Relaxed surfaces of NTi2Cd4 (P-3m1)

Miller indices refer to the conventional cell with roughly a = 3.0 Å, c = 14.8 Å. A slab's termination, or an adsorbate's site, needn't be the most stable one. Unless it was free, the lattice is the bulk crystal's, which may come from another functional.

A (0001) slab (4 Cd, 1 N and 2 Ti atoms), relaxed in r2SCAN:
7
Lattice="3.0996 0 0 -1.5498 2.6843 0 0 0 26.516" pbc="T T F"
Cd 1.55 0.895 7.14
Cd 0 1.79 9.783
Ti 1.55 0.895 12.178
N 0 0 13.258
Ti 0 1.79 14.338
Cd 1.55 0.895 16.733
Cd 0 1.79 19.376

A (10-15) slab (24 Cd, 6 N and 12 Ti atoms), relaxed in r2SCAN:
42
Lattice="3.0996 0 0 1.5498 19.6024 0 0 0 29.9639" pbc="T T F"
Cd 3.1 4.56 7.45
Cd 1.55 6.945 8.329
Ti 1.55 9.776 8.924
Cd 1.55 2.729 9.198
N 3.1 10.288 10.078
Cd 3.1 5.244 10.497
Ti 3.1 8.205 10.624
Cd 3.1 1.007 11.046
Ti 1.55 10.481 11.448
Cd 1.55 13.539 11.769
N 1.55 8.494 12.069
Cd 1.55 3.492 12.363
Ti 1.55 6.51 12.649
Cd 3.1 15.911 12.675
Cd 3.1 18.92 12.926
Ti 3.1 8.724 13.435
Cd 3.1 11.695 13.725
N 3.1 6.729 14.018
Cd 3.1 1.713 14.263
Ti 3.1 4.713 14.566
Cd 1.55 14.059 14.949
Cd 1.55 17.179 15.015
Ti 1.55 6.923 15.398
Cd 1.55 9.922 15.701
N 1.55 4.907 15.946
Cd 3.1 19.543 16.239
Ti 1.55 2.911 16.529
Cd 3.1 12.318 17.038
Ti 3.1 5.125 17.315
Cd 3.1 15.327 17.289
Cd 3.1 8.144 17.601
N 3.1 3.141 17.895
Cd 1.55 17.699 18.195
Ti 3.1 1.155 18.516
Cd 1.55 10.629 18.918
Ti 1.55 3.43 19.34
Cd 1.55 6.391 19.467
N 1.55 1.348 19.886
Cd 3.1 8.907 20.766
Ti 3.1 1.859 21.04
Cd 3.1 4.69 21.635
Cd 1.55 7.075 22.514
